Relaxed point defects in InCdLiI4 (Pnma)

Each is one defect in a periodic cell, named by the atoms that it adds and removes. Nearby atoms may have rearranged, and its site needn't be the most stable one. Unless it was free, the lattice is the bulk crystal's, which may come from another functional.

I in place of one Cd atom (Cd11I49In12Li12, charge -2, atomic moments summing to 0.7 μB), loosely relaxed in r2SCAN:
84
Lattice="0 -12.9808 0 -13.6748 0 0 0 0 -16.7207" pbc="T T T"
I -5.256 -11.878 -16.355
I -5.018 -7.547 -16.399
I -5.028 -3.268 -16.226
I -1.283 -11.907 -15.477
Li -12.9 -0.949 -15.478
Li -12.706 -9.958 -15.426
Cd -7.894 -7.501 -15.445
I -10.885 -12.065 -15.315
I -1.143 -7.615 -15.337
Li -12.695 -5.378 -15.304
I -1.081 -3.291 -15.298
Cd -7.889 -2.95 -14.931
I -10.84 -7.564 -14.728
I -10.756 -3.262 -14.138
In -3.368 -9.761 -13.814
In -3.179 -5.458 -13.781
In -3.374 -1.078 -13.732
I -7.179 -5.338 -13.388
I -7.127 -9.39 -13.335
I -7.038 -0.907 -13.123
In -9.372 -8.044 -11.96
I -0.677 -9.794 -11.883
I -0.316 -5.489 -11.891
I -0.359 -1.068 -11.867
I -10.67 -10.502 -11.752
In -10.115 -5.051 -11.517
In -9.771 -0.619 -11.4
I -4.021 -11.968 -10.851
I -4.028 -7.586 -10.854
I -3.949 -3.304 -10.914
Cd -1.2 -7.64 -9.967
Cd -1.116 -3.285 -10.034
Cd -1.201 -11.983 -9.918
Li -5.889 -1.131 -9.92
Li -5.797 -5.468 -9.835
I -7.936 -3.407 -9.785
Li -5.832 -9.869 -9.737
I -7.805 -12.022 -9.453
I -7.79 -7.694 -9.458
I -11.932 -3.326 -8.972
I -11.955 -7.724 -8.923
I -12.002 -12.06 -8.691
I -1.652 -5.474 -7.962
I -1.683 -9.817 -7.862
I -1.708 -1.218 -7.898
I -5.636 -5.456 -7.033
I -5.655 -1.285 -7.02
I -5.596 -9.815 -6.913
Cd -12.384 -5.52 -6.948
Li -7.828 -3.324 -6.922
Cd -12.43 -9.834 -6.691
Li -7.748 -12.058 -6.606
Cd -12.484 -1.091 -6.62
Li -7.714 -7.703 -6.515
I -9.604 -5.487 -5.949
I -9.638 -9.824 -5.778
I -9.636 -1.218 -5.845
In -3.593 -3.325 -5.468
In -3.581 -12.037 -5.354
In -3.543 -7.615 -5.449
I -13.28 -7.578 -4.992
I -13.253 -3.397 -5.021
I -13.373 -11.939 -4.818
I -6.525 -12.015 -3.617
I -6.361 -7.574 -3.641
I -6.34 -3.29 -3.578
In -10.382 -3.28 -3.076
In -10.383 -7.664 -2.999
I -2.888 -9.79 -2.69
I -2.874 -1.153 -2.564
I -2.77 -5.444 -2.528
In -10.404 -12.014 -1.79
Cd -5.663 -9.851 -1.737
Cd -5.628 -5.394 -1.67
Li -1.033 -11.959 -1.642
Cd -5.637 -1.071 -1.579
I -12.731 -9.643 -1.504
I -12.752 -1.316 -1.539
Li -0.965 -7.478 -1.437
I -12.549 -5.431 -1.391
Li -1.03 -3.407 -1.42
I -8.447 -9.561 -0.747
I -8.462 -5.398 -0.683
I -8.439 -1.419 -0.604

I in place of one In atom (Cd12I49In11Li12, charge -2), relaxed in r2SCAN:
84
Lattice="0 -12.9808 0 -13.6748 0 0 0 0 -16.7207" pbc="T T T"
I -5.224 -11.904 -16.059
I -5.19 -7.536 -16.103
I -5.189 -3.282 -16.108
I -1.088 -11.904 -15.291
Li -12.711 -9.725 -15.277
I -1.087 -7.539 -15.262
I -1.084 -3.28 -15.265
Li -12.708 -1.094 -15.28
Li -12.671 -5.41 -15.247
Cd -8.06 -11.9 -15.076
Cd -8.048 -7.546 -15.136
Cd -8.051 -3.272 -15.137
I -10.863 -7.57 -14.253
I -10.867 -3.248 -14.251
I -10.869 -11.899 -14.221
In -3.211 -9.727 -13.762
In -3.203 -1.089 -13.769
In -3.272 -5.406 -13.713
I -7.252 -9.717 -13.203
I -7.292 -5.411 -13.224
I -7.258 -1.105 -13.199
I -0.346 -9.722 -11.913
I -0.343 -1.11 -11.909
I -0.358 -5.412 -11.844
In -10.087 -9.726 -11.379
In -10.107 -5.406 -11.373
In -10.086 -1.092 -11.368
I -3.997 -11.901 -10.966
I -4.009 -7.561 -10.947
I -4.016 -3.262 -10.941
Cd -1.167 -11.903 -10.072
Li -5.946 -9.704 -10.02
Cd -1.182 -7.554 -9.97
Cd -1.191 -3.276 -9.967
Li -5.949 -1.111 -10.02
I -8.034 -11.896 -9.854
I -8.031 -7.529 -9.879
I -8.038 -3.287 -9.874
Li -5.889 -5.408 -9.793
I -11.946 -11.904 -8.918
I -11.927 -7.562 -8.885
I -11.928 -3.259 -8.88
I -1.635 -9.73 -8.034
I -1.638 -1.097 -8.036
I -1.704 -5.418 -7.885
I -5.888 -9.658 -7.244
I -5.889 -1.155 -7.244
I -5.748 -5.402 -7.053
Li -7.628 -11.899 -6.998
Li -7.653 -7.457 -7.047
Li -7.659 -3.351 -7.043
Cd -12.416 -9.736 -6.809
Cd -12.539 -5.415 -6.792
Cd -12.42 -1.099 -6.804
I -9.637 -9.716 -5.867
I -9.735 -5.418 -5.881
I -9.64 -1.115 -5.862
I -3.23 -11.898 -5.217
In -3.479 -8.785 -5.239
In -3.486 -2.039 -5.24
I -13.102 -11.908 -4.928
I -13.326 -7.608 -4.926
I -13.33 -3.229 -4.922
I -6.417 -7.601 -3.409
I -6.416 -3.21 -3.408
I -6.641 -11.897 -3.3
In -10.354 -11.903 -3.09
In -10.508 -7.596 -3.054
In -10.502 -3.234 -3.049
I -2.785 -5.411 -2.336
I -2.823 -9.694 -1.922
I -2.82 -1.128 -1.928
Cd -5.589 -5.407 -1.613
Cd -5.701 -9.752 -1.537
Cd -5.699 -1.061 -1.538
Li -1.032 -11.904 -1.419
I -12.553 -9.735 -1.382
I -12.533 -5.414 -1.366
I -12.549 -1.091 -1.386
Li -1.072 -7.496 -1.338
Li -1.067 -3.327 -1.346
I -8.533 -5.406 -0.528
I -8.572 -9.713 -0.43
I -8.572 -1.097 -0.43

I in place of one In atom (Cd12I49In11Li12, charge -4), relaxed in r2SCAN:
84
Lattice="0 -12.9808 0 -13.6748 0 0 0 0 -16.7207" pbc="T T T"
I -5.177 -7.538 -16.116
I -5.178 -3.261 -16.108
I -5.22 -11.889 -16.043
I -1.118 -11.911 -15.338
I -1.128 -7.541 -15.298
I -1.13 -3.303 -15.306
Li -12.751 -9.709 -15.207
Li -12.693 -5.413 -15.194
Li -12.738 -1.11 -15.222
Cd -8.071 -7.533 -15.113
Cd -8.07 -3.27 -15.113
Cd -8.075 -11.893 -15.039
I -10.89 -11.888 -14.201
I -10.897 -7.555 -14.233
I -10.896 -3.245 -14.226
In -3.271 -9.73 -13.797
In -3.369 -5.418 -13.76
In -3.252 -1.1 -13.813
I -7.257 -9.701 -13.191
I -7.275 -5.4 -13.219
I -7.265 -1.101 -13.18
I -0.353 -9.736 -11.977
I -0.343 -1.138 -11.981
I -0.417 -5.436 -11.906
In -10.266 -9.714 -11.233
In -10.256 -5.392 -11.249
In -10.239 -1.079 -11.218
I -4.028 -11.92 -11.063
I -4.045 -7.57 -11.017
I -4.054 -3.296 -11.023
Cd -1.155 -11.931 -10.101
Li -5.998 -9.699 -10.094
Li -5.986 -1.125 -10.084
Cd -1.188 -7.563 -9.989
Cd -1.19 -3.304 -9.994
I -8.063 -11.894 -9.819
I -8.057 -7.514 -9.832
Li -5.944 -5.414 -9.817
I -8.064 -3.295 -9.824
I -11.942 -11.882 -9.012
I -11.943 -3.309 -8.954
I -11.943 -7.534 -8.94
I -1.758 -1.124 -8.161
I -1.729 -9.74 -8.143
I -1.765 -5.427 -7.946
I -5.831 -9.676 -7.309
I -5.835 -1.151 -7.305
I -5.723 -5.41 -7.065
Li -7.614 -7.49 -7.002
Li -7.618 -3.329 -6.978
Li -7.585 -11.904 -6.924
Cd -12.521 -5.379 -6.765
Cd -12.377 -1.028 -6.754
Cd -12.35 -9.72 -6.741
I -9.639 -5.424 -5.845
I -9.48 -9.739 -5.721
I -9.484 -1.111 -5.699
I -3.176 -11.912 -5.267
In -3.414 -8.81 -5.293
In -3.422 -2.04 -5.278
I -13.342 -7.537 -4.845
I -13.341 -3.247 -4.835
I -13.073 -11.841 -4.734
I -6.395 -7.615 -3.438
I -6.412 -3.212 -3.444
I -6.585 -11.898 -3.29
In -10.326 -11.895 -3.103
In -10.528 -7.579 -3.075
In -10.503 -3.219 -3.112
I -2.72 -5.42 -2.418
I -2.787 -9.697 -1.966
I -2.783 -1.137 -1.97
Cd -5.528 -5.403 -1.661
Li -0.939 -11.907 -1.492
Cd -5.669 -9.742 -1.535
Cd -5.674 -1.077 -1.532
Li -0.983 -7.495 -1.388
Li -0.979 -3.331 -1.407
I -12.526 -9.707 -1.295
I -12.488 -5.414 -1.286
I -12.525 -1.108 -1.316
I -8.525 -5.405 -0.501
I -8.569 -9.707 -0.406
I -8.579 -1.099 -0.399

I in place of one In atom (Cd12I49In11Li12, charge -1, atomic moments summing to 0.7 μB), relaxed in r2SCAN:
84
Lattice="0 -12.9808 0 -13.6748 0 0 0 0 -16.7207" pbc="T T T"
I -5.145 -3.253 -16.066
I -5.186 -11.858 -16.04
I -5.154 -7.474 -16.038
I -1.072 -11.856 -15.322
Li -12.727 -9.69 -15.304
I -1.086 -7.542 -15.335
Li -12.685 -5.396 -15.256
I -1.06 -3.261 -15.264
Li -12.715 -1.065 -15.248
Cd -8.076 -7.476 -15.088
Cd -8.03 -3.232 -15.135
Cd -8.06 -11.878 -15.037
I -10.829 -3.217 -14.276
I -10.859 -11.867 -14.208
I -10.879 -7.536 -14.243
In -3.155 -9.698 -13.717
In -3.21 -5.39 -13.669
In -3.146 -1.062 -13.721
I -7.234 -9.677 -13.193
I -7.266 -5.374 -13.215
I -7.229 -1.076 -13.21
I -0.343 -9.704 -11.888
I -0.331 -5.451 -11.877
I -0.31 -1.052 -11.932
In -10.113 -9.69 -11.369
In -10.087 -5.391 -11.368
In -10.106 -1.084 -11.404
I -3.983 -3.251 -10.977
I -3.991 -11.891 -10.946
I -4.005 -7.547 -10.929
Li -5.978 -9.699 -10.255
Cd -1.13 -3.298 -10.063
Cd -1.174 -11.868 -10.017
Li -5.953 -1.11 -10.037
I -8.029 -11.872 -9.881
Cd -1.19 -7.572 -9.933
I -8.01 -3.273 -9.896
I -7.994 -7.517 -9.83
Li -5.883 -5.373 -9.769
I -11.952 -11.884 -8.928
I -11.932 -7.554 -8.9
I -11.892 -3.272 -8.92
I -1.606 -1.187 -8.099
I -1.665 -9.708 -7.956
I -1.686 -5.401 -7.922
I -5.917 -9.669 -7.277
I -5.932 -1.132 -7.248
Li -7.853 -11.938 -7.059
Li -7.724 -3.32 -7.077
Li -7.72 -7.366 -7.006
I -5.738 -5.343 -7.005
Cd -12.429 -1.097 -6.851
Cd -12.453 -9.7 -6.823
Cd -12.528 -5.397 -6.819
I -9.642 -9.689 -5.904
I -9.708 -5.384 -5.901
I -9.648 -1.097 -5.904
I -3.06 -12.274 -5.364
In -3.694 -2.598 -5.428
I -13.056 -11.893 -4.928
I -13.313 -7.567 -4.933
I -13.306 -3.208 -4.942
In -4.441 -9.93 -4.735
I -6.377 -3.132 -3.393
I -6.509 -11.728 -3.293
I -6.395 -7.551 -3.339
In -10.405 -11.875 -3.068
In -10.504 -7.57 -3.109
In -10.5 -3.214 -3.068
I -2.77 -5.381 -2.347
I -2.852 -9.694 -2.03
I -2.774 -1.13 -1.979
Cd -5.539 -5.326 -1.555
Li -0.956 -11.944 -1.42
I -12.543 -9.724 -1.419
Li -0.978 -7.458 -1.427
I -12.496 -5.393 -1.378
I -12.495 -1.067 -1.37
Cd -5.589 -1.059 -1.442
Cd -5.731 -9.613 -1.256
Li -1.033 -3.319 -1.336
I -8.48 -5.362 -0.529
I -8.482 -1.023 -0.468
I -8.585 -9.667 -0.374

I in place of one In atom (Cd12I49In11Li12, charge -3, atomic moments summing to 0.5 μB), relaxed in r2SCAN:
84
Lattice="0 -12.9808 0 -13.6748 0 0 0 0 -16.7207" pbc="T T T"
I -5.209 -11.905 -16.052
I -5.192 -7.538 -16.127
I -5.194 -3.277 -16.112
I -1.115 -11.901 -15.32
I -1.121 -7.535 -15.29
I -1.107 -3.295 -15.307
Li -12.751 -9.708 -15.226
Li -12.693 -5.418 -15.235
Li -12.743 -1.104 -15.249
Cd -8.064 -11.895 -15.06
Cd -8.068 -7.539 -15.124
Cd -8.065 -3.274 -15.125
I -10.869 -11.895 -14.197
I -10.882 -7.566 -14.248
I -10.875 -3.25 -14.222
In -3.237 -9.726 -13.78
In -3.212 -1.101 -13.783
In -3.315 -5.415 -13.738
I -7.258 -9.706 -13.205
I -7.292 -5.408 -13.238
I -7.278 -1.107 -13.193
I -0.337 -1.12 -11.95
I -0.372 -9.714 -11.928
I -0.42 -5.438 -11.851
In -10.192 -9.719 -11.293
In -10.185 -5.402 -11.285
In -10.155 -1.085 -11.264
I -4.018 -11.898 -11.044
I -4.038 -7.559 -10.968
I -4.039 -3.296 -10.997
Cd -1.173 -11.926 -10.08
Li -5.999 -9.696 -10.069
Li -5.973 -1.12 -10.073
Cd -1.219 -7.561 -9.955
Cd -1.199 -3.284 -9.969
I -8.051 -11.897 -9.831
I -8.046 -7.523 -9.823
Li -5.935 -5.411 -9.785
I -8.057 -3.295 -9.831
I -11.944 -11.792 -9.017
I -11.958 -3.375 -8.98
I -11.966 -7.565 -8.863
I -1.66 -9.735 -8.059
I -1.764 -1.112 -8.148
I -1.717 -5.427 -7.914
I -5.841 -9.685 -7.281
I -5.833 -1.153 -7.298
Li -7.583 -11.923 -6.962
Li -7.62 -7.493 -7.007
I -5.734 -5.409 -7.036
Li -7.627 -3.318 -6.985
Cd -12.371 -9.757 -6.797
Cd -12.534 -5.358 -6.774
Cd -12.366 -1.064 -6.767
I -9.582 -9.7 -5.876
I -9.71 -5.404 -5.872
I -9.473 -1.092 -5.692
I -3.165 -11.915 -5.27
In -3.434 -8.81 -5.267
In -3.419 -2.03 -5.29
I -13.304 -7.599 -4.95
I -13.073 -11.763 -4.818
I -13.362 -3.31 -4.829
I -6.416 -7.618 -3.426
I -6.413 -3.212 -3.411
I -6.608 -11.895 -3.29
In -10.326 -11.894 -3.122
In -10.518 -7.589 -3.05
In -10.503 -3.22 -3.138
I -2.767 -5.42 -2.385
I -2.802 -9.68 -1.917
I -2.8 -1.142 -1.919
Cd -5.557 -5.413 -1.634
Li -0.973 -11.897 -1.454
Cd -5.682 -9.752 -1.537
Cd -5.683 -1.069 -1.533
Li -1.015 -7.496 -1.367
Li -1 -3.335 -1.403
I -12.542 -1.083 -1.362
I -12.544 -9.697 -1.312
I -12.517 -5.433 -1.338
I -8.526 -5.409 -0.506
I -8.557 -9.704 -0.403
I -8.562 -1.106 -0.401

Li in place of one I atom (Cd12I47In12Li13, charge +2), relaxed in r2SCAN:
84
Lattice="0 -12.9808 0 -13.6748 0 0 0 0 -16.7207" pbc="T T T"
I -5.207 -11.901 -16.28
I -5.184 -7.571 -16.238
I -5.184 -3.257 -16.235
I -1.189 -11.901 -15.402
I -1.188 -7.614 -15.376
I -1.185 -3.207 -15.375
Li -12.801 -9.754 -15.337
Li -12.796 -1.067 -15.333
Cd -8.07 -11.9 -15.198
Cd -8.042 -7.569 -15.16
Li -12.849 -5.412 -15.192
Cd -8.032 -3.25 -15.146
I -10.931 -11.904 -14.341
I -10.886 -7.59 -14.248
I -10.873 -3.232 -14.237
In -3.263 -1.082 -13.854
In -3.258 -9.738 -13.842
In -3.229 -5.411 -13.784
I -7.324 -9.776 -13.263
I -7.244 -5.415 -13.258
I -7.319 -1.044 -13.263
I -0.441 -9.773 -11.874
I -0.352 -5.402 -11.895
I -0.443 -1.049 -11.86
In -10.357 -9.642 -11.727
In -10.34 -1.178 -11.713
In -10.028 -5.412 -11.366
I -3.961 -7.5 -10.957
I -3.962 -3.312 -10.954
I -4.238 -11.896 -10.688
Cd -1.11 -11.899 -9.961
Cd -1.17 -7.548 -9.989
Cd -1.179 -3.267 -9.994
Li -5.67 -9.36 -9.858
Li -6.018 -5.413 -9.893
Li -5.68 -1.448 -9.865
I -7.995 -7.645 -9.794
I -7.999 -3.179 -9.799
I -12.022 -7.621 -8.883
I -12.03 -3.195 -8.893
I -11.903 -11.896 -8.811
Li -4.121 -11.895 -7.907
I -1.752 -9.783 -7.898
I -1.743 -5.404 -7.91
I -1.757 -1.045 -7.909
I -5.803 -9.812 -7.083
I -5.812 -0.998 -7.089
Li -7.962 -7.488 -6.978
I -5.782 -5.4 -7.026
Li -7.97 -3.331 -6.976
Cd -12.572 -5.411 -6.822
Cd -12.477 -9.745 -6.742
Cd -12.489 -1.079 -6.745
Li -7.729 -11.912 -6.113
I -9.762 -5.413 -5.964
I -9.691 -9.717 -5.807
I -9.697 -1.111 -5.807
In -3.725 -7.554 -5.389
In -3.71 -3.263 -5.366
I -13.373 -11.9 -4.884
I -13.369 -7.582 -4.925
I -13.373 -3.253 -4.922
In -3.357 -11.907 -4.809
I -6.476 -11.901 -3.504
I -6.524 -7.579 -3.509
I -6.511 -3.238 -3.502
In -10.526 -7.546 -3.042
In -10.53 -3.291 -3.048
In -10.551 -11.909 -2.918
I -2.914 -5.414 -2.559
I -2.906 -9.75 -2.479
I -2.903 -1.076 -2.47
Cd -5.746 -9.689 -1.581
Cd -5.712 -5.416 -1.633
Cd -5.75 -1.131 -1.575
Li -0.928 -11.91 -1.474
Li -0.958 -7.515 -1.511
Li -0.951 -3.32 -1.509
I -12.607 -9.721 -1.426
I -12.603 -1.113 -1.422
I -12.621 -5.416 -1.328
I -8.598 -9.723 -0.553
I -8.56 -5.402 -0.517
I -8.598 -1.101 -0.537

Li in place of one I atom (Cd12I47In12Li13, charge +4), loosely relaxed in r2SCAN:
84
Lattice="0 -12.9808 0 -13.6748 0 0 0 0 -16.7207" pbc="T T T"
I -5.113 -11.905 -16.242
I -5.103 -7.541 -16.208
I -5.102 -3.291 -16.205
I -1.044 -7.711 -15.5
I -1.043 -3.113 -15.48
I -1.038 -11.899 -15.407
Li -12.805 -5.415 -15.211
Cd -7.956 -11.903 -15.13
Li -12.702 -9.81 -15.104
Cd -7.966 -7.612 -15.077
Cd -7.971 -3.218 -15.07
Li -12.708 -1.008 -15.093
I -10.816 -11.902 -14.283
I -10.812 -7.626 -14.179
I -10.818 -3.205 -14.164
In -3.222 -9.73 -13.899
In -3.108 -5.417 -13.878
In -3.223 -1.089 -13.898
I -7.198 -9.79 -13.2
I -7.18 -5.42 -13.245
I -7.194 -1.04 -13.199
I -0.24 -5.416 -12.002
I -0.389 -9.792 -11.841
I -0.384 -1.016 -11.84
In -10.199 -9.698 -11.644
In -10.192 -1.13 -11.637
In -10.044 -5.419 -11.435
I -3.922 -7.517 -11.076
I -3.921 -3.309 -11.092
I -4.319 -11.901 -10.692
Li -5.954 -5.422 -10.177
Cd -1.144 -7.511 -10.11
Cd -1.144 -3.308 -10.124
Cd -1.307 -11.897 -10.036
Li -5.707 -9.347 -9.931
I -7.964 -3.229 -9.85
Li -5.71 -1.482 -9.941
I -7.962 -7.61 -9.843
I -11.968 -7.646 -8.896
I -11.964 -3.173 -8.91
I -11.955 -11.899 -8.573
I -1.9 -9.759 -7.979
I -1.638 -5.404 -8.032
I -1.902 -1.068 -7.983
Li -4.339 -11.907 -7.898
I -5.555 -5.412 -7.18
Li -7.675 -7.236 -7.128
Li -7.676 -3.593 -7.135
I -6.046 -1.014 -7.056
I -6.036 -9.814 -7.049
Cd -12.768 -9.631 -6.875
Cd -12.494 -5.405 -6.893
Cd -12.777 -1.183 -6.894
I -9.642 -5.409 -6.018
Li -7.75 -11.901 -5.922
In -3.726 -7.629 -5.389
In -3.727 -3.193 -5.392
I -10.012 -9.953 -5.17
I -9.991 -0.838 -5.143
I -0.167 -11.901 -4.979
I -13.36 -7.54 -4.971
I -13.335 -3.261 -4.979
In -3.683 -11.907 -4.743
In -11.431 -11.895 -3.464
I -6.505 -7.584 -3.485
I -6.504 -3.238 -3.485
I -6.507 -11.907 -3.361
In -10.364 -7.364 -2.939
In -10.343 -3.436 -2.931
I -2.965 -5.411 -2.658
I -2.873 -9.734 -2.45
I -2.87 -1.091 -2.444
I -12.345 -9.885 -1.602
Li -1.151 -7.326 -1.568
Cd -5.762 -5.415 -1.602
I -12.347 -0.924 -1.6
Cd -5.719 -9.653 -1.482
Li -1.167 -3.484 -1.55
Cd -5.723 -1.178 -1.476
Li -1.238 -11.905 -1.403
I -12.658 -5.396 -1.373
I -8.515 -9.715 -0.451
I -8.552 -5.414 -0.409
I -8.522 -1.11 -0.446

Li in place of one I atom (Cd12I47In12Li13, charge -2), relaxed in r2SCAN:
84
Lattice="0 -12.9808 0 -13.6748 0 0 0 0 -16.7207" pbc="T T T"
I -5.099 -7.505 -16.276
I -5.109 -3.248 -16.076
I -5.013 -11.897 -15.873
I -1.011 -7.637 -15.388
I -1.001 -11.918 -15.336
Li -12.707 -5.477 -15.254
I -1.057 -3.329 -15.342
Li -12.58 -9.777 -15.22
Cd -7.871 -7.581 -15.172
Li -12.676 -1.14 -15.191
Cd -7.882 -11.892 -15.103
Cd -7.932 -3.172 -15.106
I -10.743 -7.574 -14.281
I -10.723 -11.885 -14.1
I -10.764 -3.256 -14.15
In -3.272 -9.741 -13.853
In -3.426 -5.464 -13.934
In -3.271 -1.106 -13.871
I -7.222 -5.427 -13.182
I -7.171 -9.674 -13.13
I -7.194 -1.095 -13.094
I -0.352 -9.774 -11.795
I -0.355 -5.499 -11.814
I -0.316 -1.12 -11.821
In -10.02 -9.682 -11.385
In -10.051 -1.12 -11.376
In -9.97 -5.492 -11.313
I -4.019 -11.934 -10.899
I -4 -3.307 -10.869
I -4.047 -7.621 -10.782
Cd -1.215 -11.946 -9.974
Li -5.967 -9.734 -10.017
Cd -1.195 -3.319 -9.997
Cd -1.225 -7.622 -9.928
Li -5.893 -1.165 -9.945
Li -5.827 -5.457 -9.809
I -7.992 -11.875 -9.727
I -7.989 -3.329 -9.709
I -7.931 -7.603 -9.542
I -11.973 -3.324 -8.894
I -11.986 -11.888 -8.815
I -11.95 -7.687 -8.772
I -1.712 -1.131 -7.899
I -1.808 -9.804 -7.841
I -1.642 -5.463 -7.834
I -5.766 -1.127 -7.107
I -5.561 -5.365 -7.005
Li -7.789 -12.123 -6.94
Cd -12.446 -5.464 -6.789
Li -7.604 -3.332 -6.829
Cd -12.574 -1.155 -6.821
I -5.8 -9.868 -6.725
Cd -12.679 -9.805 -6.73
Li -7.53 -7.394 -6.63
I -9.762 -1.175 -5.999
I -9.646 -5.428 -5.865
I -9.69 -9.831 -5.639
In -3.617 -7.576 -5.079
In -3.656 -2.995 -5.02
I -13.347 -11.99 -4.888
I -13.239 -7.605 -4.865
I -13.275 -3.313 -4.896
In -4.108 -11.959 -4.386
Li -7.143 -10.021 -4.272
Cd -7.319 -12.932 -3.606
I -6.593 -7.397 -3.559
I -6.521 -3.142 -3.474
In -10.374 -12.1 -3.115
In -10.409 -3.292 -2.98
In -10.351 -7.586 -2.907
I -2.438 -9.626 -2.526
I -2.929 -5.321 -2.543
I -2.748 -1.041 -2.269
Cd -5.549 -10.808 -1.956
Li -0.883 -11.943 -1.535
Cd -5.677 -5.228 -1.512
Li -0.935 -3.128 -1.45
Li -0.612 -7.816 -1.431
I -12.55 -5.444 -1.394
I -12.283 -9.862 -1.333
I -12.438 -1.173 -1.305
I -8.529 -5.337 -0.47
I -8.375 -9.761 -0.449
I -8.423 -1.018 -0.377

Li in place of one I atom (Cd12I47In12Li13, charge -4), relaxed in r2SCAN:
84
Lattice="0 -12.9808 0 -13.6748 0 0 0 0 -16.7207" pbc="T T T"
I -5.151 -3.215 -16.217
I -5.182 -7.524 -16.082
I -5.071 -11.797 -15.664
I -1.04 -3.224 -15.477
I -1.101 -11.836 -15.356
I -1.158 -7.501 -15.419
Li -12.745 -5.406 -15.31
Li -12.82 -9.615 -15.202
Li -12.796 -1.006 -15.244
Cd -7.945 -3.223 -15.105
Cd -7.988 -7.485 -14.998
Cd -7.938 -11.825 -14.905
I -10.906 -7.511 -14.135
I -10.805 -3.23 -14.129
I -10.791 -11.873 -13.961
In -3.428 -5.33 -13.971
In -3.169 -1.053 -13.832
In -3.251 -9.682 -13.747
I -7.22 -5.351 -13.105
I -7.219 -1.134 -13.073
I -7.214 -9.62 -12.998
I -0.241 -1.114 -11.959
I -0.301 -9.725 -11.858
I -0.458 -5.45 -11.916
In -10.216 -5.398 -11.283
In -10.191 -1.123 -11.308
In -10.204 -9.697 -11.232
I -3.856 -11.921 -11.062
I -4.011 -3.303 -10.972
I -4.072 -7.571 -10.88
Li -5.915 -1.189 -10.17
Cd -1.069 -11.993 -9.976
Li -6.062 -9.581 -9.988
Cd -1.247 -7.607 -9.99
Cd -1.19 -3.248 -10.003
I -7.908 -11.916 -9.803
Li -5.946 -5.4 -9.828
I -8.064 -7.502 -9.634
I -8.023 -3.264 -9.624
I -11.98 -3.451 -9.038
I -11.844 -11.825 -8.927
I -12.029 -7.556 -8.886
I -1.439 -1.127 -7.994
I -1.689 -9.803 -7.946
I -1.787 -5.475 -7.948
I -5.267 -1.24 -7.441
Li -6.986 -12.062 -7.252
I -5.683 -9.652 -7.174
I -5.679 -5.491 -7.03
Li -7.208 -3.185 -6.885
Cd -12.524 -9.769 -6.805
Li -7.636 -7.563 -6.799
Cd -12.62 -5.362 -6.809
Cd -11.5 -1.298 -6.481
I -9.721 -9.539 -5.923
I -9.805 -5.244 -5.883
I -8.301 -0.387 -5.192
In -3.449 -3.219 -5.064
In -3.655 -7.822 -4.968
I -13.251 -11.813 -4.856
I -13.359 -7.583 -4.928
I -0.039 -3.524 -4.825
In -5.217 -12.003 -4.365
In -10.718 -2.684 -3.948
I -6.583 -7.54 -3.467
I -6.471 -3.503 -3.527
In -10.404 -11.477 -3.146
In -10.538 -7.346 -3.071
Cd -7.258 -10.625 -2.807
Li -7.504 -1.184 -2.722
I -2.931 -9.917 -2.502
I -2.445 -1.286 -2.539
I -2.903 -5.566 -2.425
Li -0.773 -11.839 -2.112
Li -0.514 -3.069 -1.577
Cd -5.243 -0.087 -1.647
Li -1.134 -7.756 -1.525
Cd -5.714 -5.504 -1.476
I -12.505 -5.363 -1.394
I -12.566 -9.589 -1.324
I -12.38 -0.834 -1.343
I -8.599 -5.368 -0.396
I -8.623 -0.97 -0.25
I -8.664 -9.67 -0.133

Li in place of one I atom (Cd12I47In12Li13, charge -1, atomic moments summing to 0.5 μB), relaxed in r2SCAN:
84
Lattice="0 -12.9808 0 -13.6748 0 0 0 0 -16.7207" pbc="T T T"
I -5.138 -7.541 -16.178
I -5.14 -3.236 -16.129
I -5.054 -11.9 -16.02
I -1.043 -11.914 -15.362
I -1.072 -7.6 -15.356
Li -12.617 -9.746 -15.26
I -1.06 -3.252 -15.319
Cd -7.933 -11.916 -15.246
Cd -7.934 -7.603 -15.22
Li -12.705 -5.413 -15.189
Li -12.634 -1.103 -15.201
Cd -7.923 -3.233 -15.044
I -10.756 -7.592 -14.279
I -10.752 -11.889 -14.195
I -10.769 -3.259 -14.128
In -3.239 -9.746 -13.912
In -3.428 -5.415 -13.889
In -3.245 -1.08 -13.832
I -7.209 -9.738 -13.206
I -7.23 -5.45 -13.151
I -7.201 -1.057 -13.163
I -0.363 -9.746 -11.78
I -0.314 -5.444 -11.824
I -0.34 -1.078 -11.784
In -10.035 -9.718 -11.405
In -9.977 -1.084 -11.376
In -9.935 -5.448 -11.267
I -4.028 -11.922 -10.867
I -4.026 -7.575 -10.868
I -4.013 -3.248 -10.817
Li -6.009 -9.722 -10.456
Cd -1.214 -7.557 -9.97
Cd -1.193 -3.305 -10.002
Cd -1.223 -11.905 -9.944
Li -5.847 -5.422 -9.858
Li -5.853 -1.094 -9.8
I -7.93 -11.857 -9.684
I -7.963 -3.245 -9.651
I -7.9 -7.651 -9.571
I -11.978 -11.876 -8.76
I -11.973 -7.658 -8.752
I -11.985 -3.262 -8.84
I -1.684 -5.439 -7.852
I -1.703 -1.126 -7.859
I -1.808 -9.748 -7.832
I -5.656 -5.391 -7.026
Li -7.862 -11.99 -6.892
I -5.752 -1.043 -6.909
Cd -12.487 -5.432 -6.76
Cd -12.519 -1.127 -6.778
Cd -12.595 -9.756 -6.701
Li -7.647 -7.467 -6.662
Li -7.679 -3.311 -6.707
I -5.797 -9.915 -6.417
I -9.727 -1.099 -5.857
I -9.682 -5.422 -5.847
I -9.659 -9.786 -5.622
In -3.211 -11.981 -5.383
In -3.711 -7.522 -5.125
In -3.775 -3.181 -5.147
I -13.319 -11.938 -4.872
I -13.3 -3.272 -4.878
I -13.3 -7.588 -4.842
Li -7.092 -10.031 -3.888
I -6.554 -7.329 -3.473
I -6.567 -3.117 -3.48
Cd -7.258 -0.06 -3.211
In -10.445 -3.29 -2.978
In -10.295 -12.011 -2.931
In -10.434 -7.571 -2.853
I -2.799 -9.795 -2.602
I -2.715 -1.044 -2.494
I -2.887 -5.365 -2.415
Cd -4.9 -11.91 -2.252
Li -0.839 -11.934 -1.551
I -12.511 -9.751 -1.369
Li -0.862 -7.618 -1.436
Cd -5.665 -5.314 -1.428
Li -0.907 -3.214 -1.408
I -12.567 -5.416 -1.336
I -12.486 -1.129 -1.328
I -8.425 -9.786 -0.568
I -8.546 -5.349 -0.44
I -8.515 -1.124 -0.401
